Relaxed structures: I4/mcm Cr5B3(001) on P4/mmm FePt(001)

1 cell of Cr5B3(001) on 4 of FePt(001), with [010] along [100]; the film is strained by +0.9% and +0.9% in the plane and −0.4% along its normal. The learned potential PET-MAD placed the film on the substrate, for up to three pairs of terminations. DFT then relaxed up to 6 Å on each side of the interface, with the rest of the substrate held and the rest of the film rigid, and the same atoms of each slab alone.

The interface (18 B, 30 Cr, 16 Fe and 16 Pt atoms), relaxed in r2SCAN+rVV10:
80
Lattice="5.4544 0 0 0 5.4544 0 0 0 40.96" pbc="T T F"
Pt 1.364 1.364 6.515
Pt 4.091 1.364 6.515
Pt 1.364 4.091 6.515
Pt 4.091 4.091 6.515
Fe 0 0 8.369
Fe 2.727 0 8.369
Fe 0 2.727 8.369
Fe 2.727 2.727 8.369
Pt 1.364 1.364 10.224
Pt 4.091 1.364 10.224
Pt 1.364 4.091 10.224
Pt 4.091 4.091 10.224
Fe 0 0 12.079
Fe 2.727 0 12.079
Fe 0 2.727 12.079
Fe 2.727 2.727 12.079
Pt 1.364 1.364 13.933
Pt 4.091 1.364 13.933
Pt 1.364 4.091 13.933
Pt 4.091 4.091 13.933
Fe 0.002 2.729 15.775
Fe 2.726 2.729 15.786
Fe 0.001 5.453 15.786
Fe 2.726 5.453 15.775
Pt 1.36 1.367 17.636
Pt 4.088 1.36 17.633
Pt 1.367 4.095 17.639
Pt 4.095 4.088 17.636
Fe 2.729 0.002 19.4
Fe 5.453 2.726 19.4
Fe 5.453 0.002 19.542
Fe 2.729 2.725 19.542
Cr 1.734 0.995 21.352
Cr 4.461 1.733 21.352
Cr 0.996 3.722 21.352
Cr 3.723 4.46 21.352
Cr 0.001 0.001 22.84
B 3.354 0.626 22.774
B 0.626 2.102 22.774
Cr 2.728 2.728 22.84
B 4.83 3.353 22.774
B 2.103 4.83 22.774
Cr 1.787 0.942 24.226
Cr 4.514 1.787 24.226
Cr 0.943 3.669 24.226
Cr 3.67 4.514 24.226
B 0.001 0.001 25.264
B 2.729 2.728 25.264
Cr 3.664 0.936 26.283
Cr 0.938 1.792 26.282
Cr 4.52 3.664 26.283
Cr 1.792 4.519 26.282
Cr 0.001 0.001 27.716
B 2.085 0.642 27.716
B 4.814 2.084 27.715
Cr 2.728 2.728 27.715
B 0.643 3.37 27.716
B 3.372 4.814 27.716
Cr 3.663 0.937 29.149
Cr 0.938 1.792 29.15
Cr 4.521 3.663 29.149
Cr 1.792 4.519 29.149
B 0.001 0.001 30.165
B 2.728 2.728 30.166
Cr 1.793 0.938 31.183
Cr 4.52 1.794 31.184
Cr 0.936 3.664 31.184
Cr 3.665 4.521 31.184
Cr 0.001 0.002 32.52
Cr 2.727 2.729 32.52
B 3.356 0.628 32.672
B 0.628 2.1 32.672
B 4.827 3.355 32.672
B 2.1 4.828 32.672
Cr 1.741 0.991 34.071
Cr 4.466 1.74 34.07
Cr 0.989 3.718 34.069
Cr 3.717 4.468 34.07
B 0.002 0.002 34.667
B 2.729 2.73 34.669

The strained slab of I4/mcm Cr5B3(001) alone (18 B and 30 Cr atoms), relaxed in r2SCAN+rVV10:
48
Lattice="5.4544 0 0 0 5.4544 0 0 0 26.88" pbc="T T F"
Cr 1.766 0.958 6.857
Cr 4.494 1.767 6.857
Cr 0.958 3.685 6.857
Cr 3.685 4.494 6.857
Cr 2.726 2.726 8.114
Cr 5.453 5.453 8.114
B 3.359 0.632 8.172
B 0.632 2.092 8.172
B 4.819 3.359 8.172
B 2.092 4.819 8.172
Cr 1.791 0.933 9.63
Cr 4.519 1.791 9.63
Cr 0.933 3.66 9.63
Cr 3.66 4.519 9.63
B 2.726 2.726 10.627
B 5.453 5.453 10.627
Cr 3.661 0.934 11.655
Cr 0.935 1.79 11.654
Cr 4.517 3.661 11.655
Cr 1.789 4.517 11.654
B 2.082 0.64 13.088
B 4.811 2.082 13.087
Cr 2.726 2.726 13.088
B 0.64 3.368 13.088
B 3.369 4.812 13.089
Cr 5.453 5.453 13.088
Cr 3.66 0.935 14.521
Cr 0.935 1.79 14.522
Cr 4.518 3.66 14.521
Cr 1.79 4.516 14.521
B 2.726 2.726 15.538
B 5.453 5.453 15.538
Cr 1.79 0.935 16.556
Cr 4.517 1.792 16.556
Cr 0.933 3.662 16.556
Cr 3.662 4.518 16.556
Cr 2.724 2.726 17.892
Cr 5.453 5.454 17.892
B 3.353 0.626 18.044
B 0.625 2.098 18.045
B 4.824 3.353 18.044
B 2.098 4.826 18.044
Cr 1.738 0.989 19.444
Cr 4.463 1.738 19.443
Cr 0.986 3.716 19.441
Cr 3.715 4.466 19.442
B 5.454 0 20.04
B 2.726 2.728 20.041

The strained slab of I4/mcm Cr5B3(001) alone (18 B and 30 Cr atoms), relaxed in r2SCAN+rVV10:
48
Lattice="5.4544 0 0 0 5.4544 0 0 0 26.88" pbc="T T F"
B 1.36 1.36 6.829
B 4.087 4.087 6.829
Cr 3.098 0.37 7.473
Cr 5.077 2.349 7.473
Cr 2.349 3.098 7.473
Cr 0.372 5.076 7.473
B 4.717 0.73 8.839
B 3.458 1.989 8.839
B 0.731 3.457 8.839
B 1.99 4.716 8.839
Cr 1.36 1.359 8.979
Cr 4.087 4.087 8.979
Cr 3.165 0.437 10.329
Cr 5.01 2.282 10.329
Cr 2.283 3.164 10.329
Cr 0.438 5.009 10.329
B 1.361 1.359 11.349
B 4.087 4.087 11.349
Cr 5.024 0.424 12.357
Cr 3.152 2.295 12.358
Cr 0.424 3.151 12.357
Cr 2.295 5.022 12.358
B 3.446 0.716 13.79
Cr 1.36 1.36 13.79
B 4.729 2.002 13.791
B 2.003 3.446 13.791
Cr 4.087 4.087 13.791
B 0.717 4.728 13.791
Cr 5.024 0.424 15.225
Cr 3.152 2.294 15.224
Cr 0.424 3.15 15.224
Cr 2.295 5.023 15.223
B 1.362 1.359 16.238
B 4.088 4.087 16.235
Cr 3.151 0.423 17.239
Cr 5.024 2.298 17.239
Cr 2.298 3.15 17.239
Cr 0.424 5.024 17.238
B 4.721 0.728 18.702
B 3.455 1.993 18.699
B 0.728 3.454 18.702
B 1.994 4.719 18.701
Cr 1.361 1.36 18.768
Cr 4.09 4.088 18.77
Cr 3.141 0.423 20.038
Cr 5.026 2.302 20.037
Cr 2.303 3.144 20.038
Cr 0.419 5.028 20.037

The strained slab of I4/mcm Cr5B3(001) alone (18 B and 30 Cr atoms), relaxed in r2SCAN+rVV10:
48
Lattice="5.4544 0 0 0 5.4544 0 0 0 28" pbc="T T F"
B 1.357 4.089 6.99
Cr 2.296 0.357 7.732
Cr 0.417 2.367 7.731
Cr 3.079 3.149 7.732
Cr 5.089 5.029 7.732
B 0.722 0.734 9.059
Cr 4.084 1.362 9.074
B 1.991 1.989 9.059
B 4.711 3.454 9.059
Cr 1.357 4.089 9.142
B 3.456 4.723 9.059
Cr 2.291 0.445 10.543
Cr 0.422 2.279 10.543
Cr 3.167 3.154 10.543
Cr 5.001 5.024 10.543
B 1.357 4.089 11.535
B 4.083 1.362 11.559
Cr 0.42 0.426 12.566
Cr 2.292 2.297 12.567
Cr 5.02 3.153 12.566
Cr 3.148 5.025 12.567
B 2 0.721 14.001
Cr 4.084 1.362 14
B 0.713 2.003 14
B 3.442 3.445 13.999
Cr 1.357 4.089 14
B 4.725 4.731 14
Cr 0.421 0.425 15.433
Cr 2.291 2.298 15.433
Cr 5.02 3.153 15.434
Cr 3.149 5.024 15.434
B 4.084 1.363 16.435
B 1.358 4.089 16.446
Cr 2.299 0.433 17.455
Cr 0.415 2.293 17.455
Cr 3.154 3.149 17.455
Cr 5.013 5.031 17.454
Cr 1.357 4.09 18.828
B 0.72 0.733 18.921
B 1.992 1.989 18.92
B 4.712 3.454 18.921
B 3.455 4.726 18.922
Cr 4.084 1.363 18.977
Cr 2.276 0.37 20.275
Cr 0.436 2.355 20.275
Cr 3.089 3.169 20.273
Cr 5.073 5.01 20.274
B 1.357 4.093 20.98
